Crystal record: Sr3Ca5Ni2S12 (R32)

Sr3Ca5Ni2S12 was modelled from Ca4NiO6 (R-3c; itself a constructed crystal) by replacing O by S, then replacing 37.5% of the Ca by Sr in an ordered pattern.

HSE06: hybrid DFT (VASP), gave the structure
r2SCAN: meta-GGA DFT (VASP), relaxed for itself
PET-OMat-S: machine-learned potential, relaxed for itself

Computing times, on virtual CPUs of a shared Intel Xeon server
Method | k-points | One run
HSE06 (VASP) | 2×2×2 | 10 min on 16 CPUs
r2SCAN (VASP) | 3×3×3 | 5.3 min on 4 CPUs
B1WC (VASP) | 2×2×2 | 4.6 min on 16 CPUs
PET-OMat-S | n/a | under 1 s on 1 CPU
One run is the wall time to compute the 22-atom cell from scratch, at fixed geometry with those k-points, plus any analysis of its bands, orbitals and charges, which differs between methods. Semilocal runs correct the energies, forces and stresses of HSE06 (VASP) for a coarse k-mesh, and a single run's time leaves them out.

The properties listed below are for a state with no moment on Ni. The formation energy's elemental references include the S8 molecule. The HSE06 k-mesh is coarse, which can put its gap about 0.05 eV off.

data_Sr3Ca5Ni2S12
_symmetry_space_group_name_H-M 'R32'
_symmetry_Int_Tables_number 155
_cell_length_a 11.153
_cell_length_b 11.153
_cell_length_c 13.513
_cell_angle_alpha 90
_cell_angle_beta 90
_cell_angle_gamma 120
loop_
_atom_site_label
_atom_site_fract_x
_atom_site_fract_y
_atom_site_fract_z
S1 0.0388 0.1868 0.1523
S2 0.19 0.1425 0.3534
Ca1 0 0 0
Ca2 0 0 0.5
Ca3 0 0.4033 0
Sr1 0 0.6084 0.5
Ni1 0 0 0.2522

Sr has 8 S at 2.93 to 3.23 Å; Ni has 6 S at 2.33 to 2.35 Å.

Property | HSE06 | r2SCAN | PET-OMat-S
Band gap (eV) | 1.12 | 0.53 | n/a
Formation energy (eV/atom) | −1.597 | −1.731 | −1.496
Volume per atom (Å³) | 22.05 | 22.02 | 22.16
Bulk modulus (GPa) | n/a | n/a | 47
Harmonic-mean electron mass (m_e) | 0.501 | 0.551 | n/a
Harmonic-mean hole mass (m_e) | 0.62 | 0.71 | n/a

In HSE06 the gap is direct; the valence edge is mainly S p; the conduction edge is mainly Ni d and S p.

At 0 K, PET-OMat-S finds no imaginary vibration at the zone centre.